Relaxed point defects in Hg2CdSe2S (Cmc21)

Each is one defect in a periodic cell, named by the atoms that it adds and removes. Nearby atoms may have rearranged, and its site needn't be the most stable one. Unless it was free, the lattice is the bulk crystal's, which may come from another functional.

One S vacancy (Cd8Hg16S7Se16, charge +2), relaxed in r2SCAN+rVV10:
47
Lattice="0 -7.3974 6.9895 0 -7.3974 -6.9895 12.8232 0 0" pbc="T T T"
Cd 6.414 -8.543 -3.677
Hg 2.111 -8.698 -3.509
Hg 10.723 -8.668 -3.505
Hg 4.393 -4.92 -3.416
Hg 8.429 -4.911 -3.428
Cd 0 -4.902 -2.963
S -0.001 -9.901 -2.723
Se 4.334 -9.87 -2.74
Se 8.5 -9.863 -2.746
S 6.416 -6.24 -2.663
Se 2.186 -6.199 -2.645
Se 10.634 -6.186 -2.624
Cd 0.001 -9.355 -0.323
Hg 2.619 -13.808 -0.219
Hg 10.208 -13.828 -0.201
Cd 12.815 -2.55 -0.15
Cd 6.407 -13.532 -0.054
Hg 4.406 -9.774 -0.14
Hg 8.416 -9.777 -0.149
Cd 6.412 -6.284 -0.144
Hg 4.373 -2.454 0.026
Hg 8.407 -2.459 0.017
Hg 2.118 -6.134 0.057
Hg 10.699 -6.145 0.081
Se 2.174 -8.678 0.846
Se 4.342 -4.958 0.809
Se 8.476 -4.957 0.815
S -0.001 -4.899 0.823
Se 2.088 -1.303 0.831
Se 10.708 -1.324 0.834
S 6.398 -1.123 0.8
Se 4.304 -12.236 0.897
Se 8.516 -12.241 0.889
Se 10.649 -8.69 0.852
S 6.413 -8.592 0.859
Cd 6.416 -8.526 3.379
Hg 4.415 -4.995 3.445
Cd 0.011 -4.862 3.362
Hg 2.129 -8.706 3.5
Hg 10.703 -8.673 3.509
Hg 8.418 -4.99 3.453
Se 2.13 -6.15 4.243
S -0.001 -9.855 4.308
Se 8.5 -9.817 4.348
Se 10.709 -6.131 4.264
Se 4.335 -9.823 4.352
S 6.417 -6.217 4.4

One S vacancy (Cd8Hg16S7Se16, charge -2), relaxed in r2SCAN+rVV10:
47
Lattice="0 -7.3974 6.9895 0 -7.3974 -6.9895 12.8232 0 0" pbc="T T T"
Hg 2.026 -8.747 -3.751
Hg 10.676 -8.761 -3.684
Cd 6.375 -8.614 -3.653
Hg 8.431 -4.99 -3.653
Hg 4.31 -4.989 -3.623
Cd 12.682 -4.986 -3.401
S 12.777 -9.96 -2.802
Se 4.245 -9.87 -2.696
Se 8.477 -9.899 -2.665
S 6.375 -6.251 -2.69
Se 2.081 -6.217 -2.716
Se 10.541 -6.297 -2.53
Cd 0.136 -10.047 -0.256
Hg 1.482 -12.437 -0.208
Cd 6.436 -6.194 -0.154
Cd 6.44 -13.665 -0.127
Hg 8.471 -9.976 0.035
Hg 4.429 -9.947 0.02
Hg 2.06 -6.107 -0.026
Cd 0.011 -2.473 -0.047
Hg 8.63 -2.404 -0.001
Hg 4.164 -2.281 0.032
Hg 10.67 -6.331 0.115
Se 4.253 -12.468 0.734
Se 8.657 -12.501 0.714
Se 4.301 -4.883 0.747
Se 10.742 -1.019 0.707
Se 2.032 -0.902 0.655
Se 2.167 -8.653 0.758
S 6.459 -8.561 0.815
S 12.764 -4.898 0.777
S 6.422 -1.247 0.798
Se 10.831 -8.884 0.861
Se 8.53 -4.943 0.895
Hg 11.581 -12.914 1.113
Cd 12.782 -4.998 3.325
Hg 2.059 -8.75 3.434
Cd 6.414 -8.573 3.375
Hg 4.261 -5.017 3.434
Hg 10.782 -8.567 3.552
Hg 8.64 -5.098 3.603
Se 4.317 -9.895 4.311
Se 8.529 -9.89 4.291
Se 2.098 -6.257 4.283
S 6.397 -6.216 4.305
S 12.82 -9.993 4.356
Se 10.795 -6.179 4.62

One S vacancy (Cd8Hg16S7Se16, charge -1, atomic moments summing to 0.6 μB), relaxed in r2SCAN+rVV10:
47
Lattice="0 -7.3974 6.9895 0 -7.3974 -6.9895 12.8232 0 0" pbc="T T T"
Hg 2.03 -8.771 -3.699
Hg 10.723 -8.852 -3.624
Cd 6.402 -8.567 -3.633
Hg 4.291 -4.964 -3.599
Hg 8.386 -4.929 -3.604
Cd 12.668 -4.963 -3.484
Se 2.05 -6.209 -2.76
S -0.001 -10.027 -2.701
Se 8.48 -9.899 -2.659
Se 4.272 -9.84 -2.686
Se 10.564 -6.29 -2.666
S 6.359 -6.21 -2.665
Cd 0.126 -10.217 -0.164
Cd 6.423 -13.641 -0.137
Hg 2.029 -6.183 -0.069
Cd 6.426 -6.152 -0.116
Cd 12.82 -2.498 -0.102
Hg 1.512 -12.858 0.01
Hg 4.434 -9.864 0.02
Hg 8.5 -9.934 0.039
Hg 10.713 -6.287 -0.009
Hg 4.2 -2.322 0.035
Hg 8.611 -2.335 0.01
Se 4.226 -12.402 0.739
Se 2.027 -0.957 0.687
Hg 11.513 -12.952 0.806
Se 8.658 -12.465 0.755
Se 10.853 -8.839 0.815
Se 2.108 -8.731 0.788
S 6.472 -8.538 0.823
Se 4.241 -4.916 0.774
Se 8.573 -4.913 0.846
S 12.779 -4.903 0.769
S 6.411 -1.207 0.815
Se 10.787 -1.02 0.766
Cd 12.756 -5.014 3.309
Cd 6.422 -8.552 3.382
Hg 2.068 -8.696 3.484
Hg 10.782 -8.53 3.489
Hg 8.644 -5.08 3.536
Hg 4.283 -4.985 3.467
S 12.805 -9.98 4.301
Se 4.316 -9.867 4.32
Se 8.551 -9.84 4.308
Se 2.083 -6.191 4.339
S 6.412 -6.19 4.305
Se 10.772 -6.17 4.626

One Se vacancy (Cd8Hg16S8Se15, charge +2), relaxed in r2SCAN+rVV10:
47
Lattice="0 -7.3974 6.9895 0 -7.3974 -6.9895 12.8232 0 0" pbc="T T T"
Cd 12.33 -4.592 -3.813
Hg 2.101 -9.272 -3.653
Cd 6.465 -8.575 -3.707
Hg 10.646 -8.689 -3.643
Hg 4.882 -4.669 -3.643
Hg 8.591 -5.063 -3.445
S 12.746 -9.881 -2.683
Se 4.384 -9.836 -2.647
Se 8.507 -9.842 -2.637
S 6.453 -6.276 -2.636
Se 10.797 -6.241 -2.584
Cd 12.781 -9.906 -0.165
Cd 6.435 -13.625 -0.133
Cd 6.434 -6.264 -0.102
Cd 0.026 -2.545 -0.126
Hg 8.502 -2.43 -0.08
Hg 2.044 -13.496 0.009
Hg 10.67 -13.527 -0.043
Hg 4.44 -9.825 0.026
Hg 8.507 -9.847 0.018
Hg 4.365 -2.376 0.003
Hg 10.697 -6.158 0.11
Hg 2.075 -6.098 0.578
Se 2.128 -8.679 0.723
Se 10.729 -1.251 0.746
Se 4.3 -12.352 0.815
S 12.782 -12.266 0.771
Se 4.353 -4.909 0.822
Se 8.496 -4.917 0.818
Se 2.113 -1.228 0.818
S 6.446 -1.181 0.786
Se 8.505 -12.344 0.881
Se 10.722 -8.666 0.866
S 6.449 -8.582 0.866
S 12.78 -4.861 0.886
Hg 2.013 -8.616 3.375
Cd 6.399 -8.545 3.397
Hg 10.693 -8.659 3.535
Hg 4.399 -4.985 3.518
Hg 8.463 -4.928 3.464
Cd 12.762 -4.876 3.452
S 0.016 -9.878 4.339
Se 8.486 -9.906 4.274
Se 4.232 -9.788 4.33
S 6.439 -6.214 4.339
Se 10.661 -6.156 4.31
Se 2.116 -6.133 4.334

One Se vacancy (Cd8Hg16S8Se15, charge -2), loosely relaxed in r2SCAN+rVV10:
47
Lattice="0 -7.3974 6.9895 0 -7.3974 -6.9895 12.8232 0 0" pbc="T T T"
Cd 6.525 -8.583 -3.578
Hg 2.712 -7.989 -3.574
Hg 8.424 -4.937 -3.49
Hg 3.884 -5.548 -3.44
Cd 0.062 -4.932 -3.368
Hg 11.025 -8.752 -3.328
Se 4.429 -9.953 -2.693
Se 8.661 -9.9 -2.675
S 0.394 -9.707 -2.581
S 6.445 -6.238 -2.619
Se 10.655 -6.162 -2.601
Hg 1.382 -6.176 -1.238
Cd 6.338 -13.627 -0.171
Cd 6.316 -6.21 -0.071
Hg 2.229 -13.54 -0.045
Cd 0.16 -9.926 -0.023
Hg 8.425 -9.774 0.004
Hg 4.121 -9.732 -0.031
Hg 4.31 -2.595 -0.038
Cd 12.782 -2.548 -0.049
Hg 10.8 -6.028 0.125
Hg 8.471 -2.4 0.071
Hg 10.863 -13.438 0.153
Se 4.015 -5.125 0.598
Se 8.494 -12.35 0.808
Se 4.344 -12.232 0.844
Se 10.741 -8.665 0.811
Se 2.085 -8.303 0.766
Se 2.112 -1.261 0.812
S 6.328 -1.19 0.835
S 6.351 -8.596 0.861
Se 8.453 -4.955 0.9
Se 10.705 -1.206 0.936
S 0.142 -12.269 1.037
S 12.817 -4.834 0.984
Hg 4.202 -4.989 3.201
Hg 2.241 -8.713 3.395
Cd 6.318 -8.729 3.411
Hg 10.862 -8.614 3.481
Cd 0.019 -4.646 3.48
Hg 8.421 -5.105 3.606
Se 4.253 -10.203 4.236
S 6.266 -6.308 4.266
Se 2.06 -6.181 4.307
S 0.071 -9.894 4.371
Se 8.575 -9.798 4.357
Se 10.778 -6.09 4.426

One Se vacancy (Cd8Hg16S8Se15, charge -1, atomic moments summing to 0.6 μB), relaxed in r2SCAN+rVV10:
47
Lattice="0 -7.3974 6.9895 0 -7.3974 -6.9895 12.8232 0 0" pbc="T T T"
Cd 12.365 -4.593 -3.784
Cd 6.462 -8.582 -3.565
Hg 10.87 -8.737 -3.504
Hg 8.363 -4.994 -3.481
Hg 2.298 -7.959 -3.225
Hg 3.711 -5.481 -3.237
Se 8.594 -9.878 -2.66
Se 4.292 -9.829 -2.674
S 0.268 -9.729 -2.733
S 6.306 -6.223 -2.641
Se 10.676 -6.178 -2.636
Hg 2.308 -6.287 -0.756
Cd 0.063 -9.925 -0.2
Cd 6.337 -13.633 -0.065
Hg 10.769 -13.518 -0.056
Cd 6.42 -6.261 -0.1
Cd 0.049 -2.545 -0.055
Hg 2.253 -13.601 -0.026
Hg 4.284 -9.924 -0.01
Hg 8.47 -9.795 0.036
Hg 8.454 -2.456 -0.002
Hg 4.252 -2.426 0.018
Hg 10.886 -6.032 0.094
S 0.25 -4.948 0.702
Se 8.511 -12.361 0.817
S 0.046 -12.276 0.795
Se 2.115 -8.569 0.789
Se 10.759 -8.638 0.795
Se 4.248 -5.001 0.772
Se 10.717 -1.255 0.804
S 6.371 -8.615 0.89
Se 8.548 -4.983 0.851
S 6.383 -1.212 0.86
Se 2.095 -1.217 1.048
Se 4.304 -12.353 1.072
Cd 0.127 -4.697 3.231
Hg 2.226 -8.69 3.447
Cd 6.311 -8.694 3.437
Hg 4.268 -4.959 3.433
Hg 10.792 -8.55 3.483
Hg 8.395 -5.044 3.544
Se 4.245 -10.149 4.34
Se 8.557 -9.833 4.306
Se 2.067 -6.17 4.329
Se 10.806 -6.008 4.251
S 0.04 -9.855 4.37
S 6.313 -6.291 4.363

One Hg vacancy (Cd8Hg15S8Se16, charge -2), relaxed in r2SCAN+rVV10:
47
Lattice="0 -7.3974 6.9895 0 -7.3974 -6.9895 12.8232 0 0" pbc="T T T"
Hg 2.086 -8.712 -3.692
Hg 4.321 -4.932 -3.717
Cd 0.041 -4.833 -3.706
Cd 6.389 -8.563 -3.632
Hg 10.798 -8.692 -3.527
Hg 8.483 -4.989 -3.512
Se 4.3 -9.848 -2.655
Se 8.523 -9.837 -2.667
Se 2.12 -6.17 -2.699
S 6.383 -6.202 -2.673
Se 10.748 -6.143 -2.678
S 0.03 -9.926 -2.641
Cd 6.296 -13.589 -0.09
Cd 0.039 -10.031 -0.077
Hg 2.103 -6.156 -0.069
Cd 6.398 -6.233 -0.135
Cd 0.145 -2.497 -0.063
Hg 8.493 -9.833 0.027
Hg 10.792 -6.107 0.001
Hg 8.473 -2.384 -0.002
Hg 10.906 -13.423 0.063
Hg 4.386 -10.04 0.059
Hg 4.119 -2.369 0.059
Se 4.037 -12.527 0.693
Se 2.078 -0.908 0.721
S 0.193 -12.364 0.793
Se 8.511 -12.386 0.797
Se 2.15 -8.661 0.821
S 6.395 -8.584 0.846
Se 10.751 -8.647 0.837
Se 4.313 -4.925 0.845
Se 8.522 -4.942 0.818
S 6.373 -1.193 0.817
Se 10.74 -1.241 0.793
S 0.047 -4.873 0.879
Cd 6.373 -8.554 3.407
Cd 0.136 -4.931 3.437
Hg 10.826 -8.669 3.539
Hg 2.103 -8.463 3.484
Hg 4.122 -5.027 3.523
Hg 8.463 -4.995 3.51
Se 4.286 -9.876 4.335
Se 8.528 -9.842 4.3
S 6.365 -6.19 4.333
Se 10.725 -6.13 4.335
S 0.062 -9.92 4.36
Se 2.088 -6.158 4.692

One Cd vacancy (Cd7Hg16S8Se16, charge -2), relaxed in r2SCAN+rVV10:
47
Lattice="0 -7.3974 6.9895 0 -7.3974 -6.9895 12.8232 0 0" pbc="T T T"
Cd 6.413 -8.565 -3.601
Hg 2.066 -8.491 -3.427
Hg 10.767 -8.484 -3.424
Hg 4.192 -5.086 -3.432
Hg 8.634 -5.102 -3.437
Se 1.828 -5.972 -2.801
Se 11.001 -5.969 -2.787
S 0.003 -9.906 -2.661
Se 4.282 -9.838 -2.66
Se 8.549 -9.832 -2.663
S 6.413 -6.197 -2.673
Hg 2.032 -6.154 -0.201
Hg 10.756 -6.161 -0.186
Cd 0 -2.536 -0.18
Cd 6.405 -13.637 -0.114
Cd 12.818 -10.04 -0.111
Cd 6.409 -6.233 -0.126
Hg 8.519 -2.407 -0.055
Hg 1.913 -13.452 0.012
Hg 10.898 -13.456 0.022
Hg 4.284 -9.855 0.041
Hg 8.534 -9.852 0.036
Hg 4.294 -2.422 -0.043
Se 4.282 -12.387 0.836
Se 8.528 -12.386 0.834
Se 2.074 -8.625 0.845
S 6.409 -8.593 0.821
Se 4.271 -4.967 0.797
Se 8.536 -4.954 0.801
S 12.814 -4.891 0.83
Se 2.095 -1.231 0.842
S 6.406 -1.205 0.84
Se 10.723 -1.235 0.846
Se 10.742 -8.627 0.856
S 12.819 -12.254 1.062
Cd 6.414 -8.573 3.368
Cd 0.002 -4.853 3.352
Hg 4.305 -4.971 3.47
Hg 8.511 -4.968 3.474
Hg 1.915 -8.773 3.56
Hg 10.903 -8.761 3.575
S 12.821 -10.168 4.308
Se 4.297 -9.867 4.28
Se 8.526 -9.874 4.273
Se 2.099 -6.19 4.315
S 6.411 -6.209 4.324
Se 10.722 -6.181 4.32

One interstitial S atom (Cd8Hg16S9Se16, charge -2), loosely relaxed in r2SCAN+rVV10:
49
Lattice="0 -7.3974 6.9895 0 -7.3974 -6.9895 12.8232 0 0" pbc="T T T"
Se 4.148 -6.489 -5.415
Hg 4.589 -4.44 -3.936
Hg 8.578 -5.103 -3.754
Hg 1.994 -8.536 -3.679
Cd 6.296 -8.359 -3.667
Cd 0.149 -4.948 -3.618
Hg 10.705 -8.658 -3.451
S 12.819 -9.907 -2.665
Se 4.219 -9.681 -2.659
Se 8.414 -9.741 -2.695
S 6.489 -6.02 -2.679
Se 2.257 -6.107 -2.627
Se 10.808 -6.134 -2.649
Cd 6.508 -5.719 -0.187
Cd 12.736 -2.902 -0.243
Hg 8.58 -2.347 -0.201
Hg 2.293 -13.464 -0.116
Cd 12.764 -9.979 -0.145
Hg 1.987 -6.157 -0.084
Cd 6.423 -13.592 0.011
Hg 8.024 -9.85 -0.048
Hg 10.628 -6.385 0.01
Hg 11.099 -13.763 0.056
Hg 4.257 -9.523 0.098
Hg 4.259 -2.355 0.218
Se 8.898 -12.551 0.669
S 5.958 -11.163 0.692
Se 10.522 -8.889 0.721
Se 1.842 -1.411 0.66
S 0.203 -12.299 0.827
S 6.387 -7.955 0.841
S 6.522 -1.302 0.779
Se 1.982 -8.65 0.924
S 12.715 -5.116 0.911
Se 4.214 -4.901 0.871
Se 8.711 -4.795 0.899
Se 10.834 -1.435 0.856
Cd 6.448 -8.394 3.282
Hg 10.679 -8.655 3.357
Cd 0.008 -4.859 3.42
Hg 4.517 -4.77 3.522
Hg 2.062 -8.674 3.632
Hg 8.536 -4.901 3.578
S 12.761 -9.953 4.242
Se 8.475 -9.896 4.169
Se 10.761 -6.203 4.34
Se 2.207 -6.075 4.276
Se 4.379 -9.69 4.407
S 6.455 -6.134 4.443

One interstitial S atom (Cd8Hg16S9Se16, charge -1, atomic moments summing to 0.7 μB), loosely relaxed in r2SCAN+rVV10:
49
Lattice="0 -7.3974 6.9895 0 -7.3974 -6.9895 12.8232 0 0" pbc="T T T"
Se 4.131 -6.367 -5.58
Hg 1.979 -8.504 -3.681
Cd 6.382 -8.424 -3.669
Hg 4.532 -4.571 -3.697
Hg 8.591 -4.993 -3.63
Cd 0.12 -4.907 -3.607
Hg 10.689 -8.663 -3.44
S 0.011 -9.87 -2.679
Se 4.235 -9.68 -2.721
S 6.491 -6.079 -2.695
Se 10.799 -6.132 -2.661
Se 8.438 -9.776 -2.617
Se 2.24 -6.079 -2.637
Hg 2.143 -13.435 -0.172
Cd 12.785 -9.933 -0.158
Cd 6.523 -5.913 -0.193
Cd 12.746 -2.754 -0.194
Cd 6.481 -13.629 -0.079
Hg 2.006 -6.133 -0.075
Hg 8.606 -2.413 -0.124
Hg 11.037 -13.662 -0.03
Hg 4.176 -9.624 -0.037
Hg 10.701 -6.326 0.003
Hg 8.118 -9.966 0.072
Hg 4.342 -2.423 0.175
Se 8.825 -12.48 0.732
Se 10.583 -8.82 0.737
Se 1.954 -1.384 0.672
S 0.137 -12.255 0.839
S 5.733 -11.294 0.843
S 6.438 -8.198 0.805
S 6.55 -1.277 0.788
Se 2.004 -8.621 0.905
Se 4.279 -4.966 0.851
S 12.75 -5.02 0.868
Se 8.668 -4.865 0.883
Se 10.807 -1.32 0.867
Cd 6.435 -8.457 3.293
Hg 10.726 -8.643 3.359
Cd 0.008 -4.813 3.377
Hg 4.49 -4.786 3.51
Hg 2.039 -8.657 3.602
Hg 8.53 -4.887 3.557
Se 8.507 -9.842 4.224
Se 2.184 -6.064 4.228
S 12.772 -9.927 4.276
Se 10.764 -6.165 4.301
Se 4.343 -9.679 4.417
S 6.449 -6.157 4.381

One interstitial Se atom (Cd8Hg16S8Se17, charge -2), relaxed in r2SCAN+rVV10:
49
Lattice="0 -7.3974 6.9895 0 -7.3974 -6.9895 12.8232 0 0" pbc="T T T"
Se 4.144 -6.579 -5.398
Hg 8.52 -5.284 -3.871
Hg 4.515 -4.507 -3.921
Hg 1.873 -8.518 -3.782
Cd 6.227 -8.425 -3.613
Cd 0.153 -5.015 -3.637
Hg 10.638 -8.685 -3.463
S 12.761 -9.948 -2.675
Se 8.37 -9.79 -2.709
Se 4.101 -9.702 -2.692
S 6.456 -6.067 -2.675
Se 2.239 -6.172 -2.572
Se 10.776 -6.174 -2.648
Cd 12.683 -3.085 -0.25
Hg 8.552 -2.414 -0.33
Hg 2.479 -13.428 -0.231
Cd 12.719 -10.088 -0.158
Cd 6.433 -5.676 -0.184
Hg 8.004 -9.847 -0.046
Hg 10.448 -6.533 0.005
Hg 1.876 -6.292 -0.023
Hg 11.229 -13.928 0.126
Cd 6.497 -13.85 0.063
Hg 4.185 -9.494 0.062
Hg 4.115 -2.386 0.305
Se 8.937 -12.742 0.595
Se 5.953 -11.273 0.633
Se 1.718 -1.421 0.585
Se 10.459 -9.029 0.739
S 0.281 -12.403 0.805
S 6.265 -7.954 0.801
Se 10.78 -1.584 0.837
S 6.47 -1.516 0.832
S 12.59 -5.272 0.932
Se 4.124 -4.952 0.9
Se 8.655 -4.844 0.925
Se 1.901 -8.763 0.994
Cd 6.364 -8.457 3.219
Hg 10.585 -8.678 3.398
Cd 12.802 -4.907 3.432
Hg 4.634 -4.748 3.528
Hg 8.5 -4.967 3.648
Hg 1.995 -8.728 3.747
Se 8.381 -10.003 4.071
S 12.684 -10.027 4.242
Se 2.224 -6.091 4.21
Se 4.33 -9.756 4.426
Se 10.741 -6.261 4.389
S 6.433 -6.233 4.471

One interstitial Se atom (Cd8Hg16S8Se17, charge -1, atomic moments summing to 0.7 μB), loosely relaxed in r2SCAN+rVV10:
49
Lattice="0 -7.3974 6.9895 0 -7.3974 -6.9895 12.8232 0 0" pbc="T T T"
Se 4.117 -6.502 -5.56
Hg 1.936 -8.579 -3.722
Cd 6.355 -8.501 -3.678
Hg 8.55 -5.046 -3.673
Cd 0.061 -4.965 -3.627
Hg 4.421 -4.761 -3.569
Hg 10.649 -8.732 -3.45
Se 4.191 -9.748 -2.757
S 12.795 -9.935 -2.683
S 6.478 -6.166 -2.686
Se 10.747 -6.201 -2.676
Se 8.403 -9.87 -2.643
Se 2.146 -6.17 -2.611
Hg 2.153 -13.505 -0.15
Cd 12.741 -9.996 -0.167
Cd 6.486 -5.951 -0.187
Cd 12.683 -2.86 -0.221
Cd 6.477 -13.755 -0.083
Hg 4.089 -9.635 -0.099
Hg 8.597 -2.493 -0.14
Hg 11.026 -13.734 -0.018
Hg 8.076 -10.006 0.031
Hg 10.658 -6.41 -0.017
Hg 2.001 -6.158 -0.026
Hg 4.279 -2.446 0.161
Se 1.873 -1.467 0.647
Se 8.807 -12.554 0.698
Se 10.529 -8.901 0.725
S 0.129 -12.318 0.824
S 6.377 -8.234 0.792
S 6.53 -1.389 0.783
Se 5.674 -11.354 0.922
Se 1.931 -8.659 0.912
S 12.694 -5.104 0.873
Se 4.25 -4.995 0.862
Se 8.645 -4.938 0.882
Se 10.781 -1.396 0.86
Hg 10.673 -8.703 3.345
Cd 6.367 -8.561 3.273
Cd 12.783 -4.878 3.382
Hg 4.434 -4.88 3.534
Hg 2.008 -8.731 3.606
Hg 8.481 -4.995 3.553
Se 8.46 -9.914 4.212
Se 2.131 -6.135 4.244
S 12.72 -9.993 4.258
Se 10.727 -6.241 4.307
Se 4.288 -9.782 4.42
S 6.398 -6.256 4.377

One interstitial Hg atom (Cd8Hg17S8Se16, charge +2), loosely relaxed in r2SCAN+rVV10:
49
Lattice="0 -7.3974 6.9895 0 -7.3974 -6.9895 12.8232 0 0" pbc="T T T"
Hg 3.287 -5.593 -4.516
Cd 6.243 -8.626 -3.665
Hg 10.575 -8.818 -3.628
Hg 8.787 -5.02 -3.561
Cd 12.772 -4.983 -3.588
Hg 1.821 -8.819 -3.493
S 12.635 -10.051 -2.7
Se 8.363 -9.856 -2.672
Se 4.146 -9.82 -2.675
S 6.649 -6.331 -2.552
Se 10.774 -6.35 -2.622
Hg 5.316 -4.378 -2.644
Se 2.023 -6.279 -2.513
Hg 1.681 -13.612 -0.48
Cd 12.728 -9.999 -0.188
Cd 6.49 -13.668 -0.106
Hg 8.599 -9.766 -0.06
Cd 0.009 -2.561 -0.138
Hg 10.683 -13.493 0.027
Hg 4.391 -9.656 0.003
Cd 6.564 -6.324 0.026
Hg 10.752 -6.179 0.024
Hg 8.511 -2.45 -0.007
Hg 4.256 -2.212 0.046
Se 4.203 -12.355 0.289
Hg 2.265 -5.972 0.341
Se 2.048 -8.619 0.602
Se 8.499 -12.285 0.832
S 0.026 -4.914 0.752
Se 4.507 -4.814 0.808
Se 2.011 -1.156 0.835
S 6.43 -1.197 0.823
Se 10.722 -1.248 0.755
S -0.001 -12.305 0.855
S 6.465 -8.661 0.898
Se 10.753 -8.666 0.911
Se 8.605 -4.934 0.883
Hg 1.562 -8.767 3.143
Cd 12.811 -4.957 3.278
Cd 6.349 -8.49 3.413
Hg 8.596 -4.977 3.537
Hg 4.481 -4.904 3.524
Hg 10.53 -8.708 3.569
Se 2.173 -6.286 3.997
Se 8.353 -9.951 4.338
S 12.645 -10.025 4.324
Se 4.094 -9.633 4.304
S 6.484 -6.179 4.347
Se 10.764 -6.212 4.358

One interstitial Cd atom (Cd9Hg16S8Se16, charge +2), relaxed in r2SCAN+rVV10:
49
Lattice="0 -7.3974 6.9895 0 -7.3974 -6.9895 12.8232 0 0" pbc="T T T"
Cd 6.444 -8.268 -3.556
Cd 12.805 -4.9 -3.573
Hg 4.238 -4.893 -3.549
Hg 8.515 -4.909 -3.549
Hg 2.185 -8.715 -3.447
Hg 10.782 -8.651 -3.441
Se 4.451 -9.934 -2.758
Se 8.473 -9.834 -2.745
Se 2.115 -6.173 -2.652
S 6.378 -6 -2.651
S 0.04 -9.847 -2.618
Se 10.664 -6.13 -2.625
Cd 6.376 -6.259 -0.159
Hg 4.102 -2.392 -0.156
Cd 6.379 -13.67 -0.098
Hg 4.415 -9.887 -0.058
Cd 12.819 -9.898 -0.091
Hg 8.451 -9.83 -0.076
Cd 12.798 -2.476 -0.148
Hg 8.624 -2.295 -0.119
Hg 1.838 -6.216 -0.031
Hg 10.826 -6.177 0.007
Hg 1.979 -13.492 0.051
Hg 10.73 -13.464 0.062
Se 4.269 -12.378 0.792
Se 8.462 -12.336 0.799
Se 2.175 -8.67 0.776
S 6.411 -8.575 0.802
Se 10.667 -8.649 0.818
S 12.785 -12.225 0.89
Se 4.272 -4.933 0.86
Se 8.445 -4.871 0.852
S 12.781 -4.805 0.861
S 6.373 -1.285 0.865
Se 2.046 -1.209 0.888
Se 10.746 -1.187 0.886
Cd 6.312 -3.641 2.13
Cd 6.444 -8.517 3.322
Hg 2.033 -8.741 3.415
Cd 12.79 -4.751 3.384
Hg 10.786 -8.685 3.466
Hg 4.144 -5.247 3.644
Hg 8.637 -5.066 3.599
Se 4.322 -9.785 4.247
S 12.819 -9.936 4.329
Se 8.525 -9.801 4.274
S 6.417 -6.2 4.349
Se 1.918 -6.239 4.369
Se 10.804 -6.184 4.378

S in place of one Hg atom (Cd8Hg15S9Se16, charge +2), loosely relaxed in r2SCAN+rVV10:
48
Lattice="0 -7.3974 6.9895 0 -7.3974 -6.9895 12.8232 0 0" pbc="T T T"
Cd 0.12 -4.977 -3.665
Hg 4.719 -4.752 -3.686
Cd 6.355 -8.518 -3.564
Hg 1.891 -8.451 -3.47
Hg 10.646 -8.682 -3.355
Hg 8.552 -5.015 -3.399
Se 2.344 -5.999 -2.754
S 0.006 -9.918 -2.694
Se 8.429 -9.892 -2.664
Se 4.155 -9.717 -2.699
Se 10.824 -6.155 -2.652
S 6.455 -6.19 -2.569
Hg 10.349 -13.804 -0.187
Cd 0.175 -9.998 -0.159
Hg 1.9 -6.227 -0.175
Cd 12.689 -2.58 -0.236
Cd 6.494 -13.555 -0.061
S 1.791 -13.589 0.034
Hg 4.431 -9.774 -0.015
Hg 8.484 -9.748 -0.025
Cd 6.285 -6.155 -0.03
Hg 10.818 -6.192 0.048
Hg 4.707 -2.646 -0.031
Hg 8.483 -2.461 0.023
S 0.038 -12.641 0.622
Se 1.947 -0.945 0.638
Se 4.377 -12.272 0.752
Se 10.837 -8.767 0.757
Se 8.535 -5.006 0.773
Se 8.581 -12.263 0.917
Se 2.158 -8.639 0.907
S 6.446 -8.521 0.858
S 0.043 -4.852 0.874
Se 10.71 -1.327 0.923
S 6.45 -1.129 0.884
Se 4.101 -4.969 0.961
Hg 10.632 -8.708 3.405
Cd 6.379 -8.552 3.383
Hg 8.476 -4.985 3.401
Cd 0.06 -4.893 3.414
Hg 1.931 -8.678 3.568
Hg 4.593 -4.782 3.608
S 12.731 -10.002 4.226
Se 10.729 -6.177 4.23
Se 8.465 -9.855 4.353
Se 4.246 -9.768 4.38
S 6.462 -6.222 4.384
Se 2.139 -6.163 4.567

S in place of one Hg atom (Cd8Hg15S9Se16, charge +1, atomic moments summing to 0.7 μB), loosely relaxed in r2SCAN+rVV10:
48
Lattice="0 -7.3974 6.9895 0 -7.3974 -6.9895 12.8232 0 0" pbc="T T T"
Hg 4.686 -4.778 -3.773
Cd 6.378 -8.509 -3.609
Cd 0.12 -4.922 -3.452
Hg 10.723 -8.69 -3.398
Hg 8.576 -4.994 -3.439
Hg 1.939 -8.493 -3.286
Se 4.238 -9.77 -2.751
Se 8.466 -9.853 -2.675
Se 2.358 -6.006 -2.687
S 12.821 -9.965 -2.632
S 6.46 -6.175 -2.629
Se 10.793 -6.172 -2.606
Hg 10.38 -13.749 -0.189
Hg 4.704 -2.603 -0.181
Cd 12.729 -2.52 -0.199
Cd 6.448 -13.557 -0.13
Cd 0.119 -10.112 -0.094
Hg 4.522 -9.888 -0.09
Hg 1.917 -6.303 -0.085
Cd 6.295 -6.169 -0.093
Hg 8.504 -9.728 -0.027
Hg 8.457 -2.49 0.007
Hg 10.787 -6.21 0.077
S 1.567 -13.612 0.298
Se 4.292 -12.357 0.678
Se 2.182 -8.76 0.823
Se 10.837 -8.769 0.818
S 6.438 -8.523 0.839
Se 8.516 -5.015 0.796
Se 4.141 -4.928 0.836
S 0.026 -4.847 0.814
S 6.429 -1.128 0.838
S 12.669 -12.625 0.927
Se 8.525 -12.264 0.878
Se 10.663 -1.318 0.894
Se 1.853 -0.928 0.863
Cd 0.197 -4.899 3.344
Cd 6.356 -8.539 3.375
Hg 8.552 -4.966 3.445
Hg 10.666 -8.685 3.485
Hg 1.911 -8.451 3.471
Hg 4.507 -4.899 3.489
Se 10.821 -6.136 4.234
S 12.804 -9.905 4.271
Se 4.2 -9.779 4.267
Se 8.462 -9.845 4.332
S 6.508 -6.198 4.325
Se 2.272 -6.076 4.399
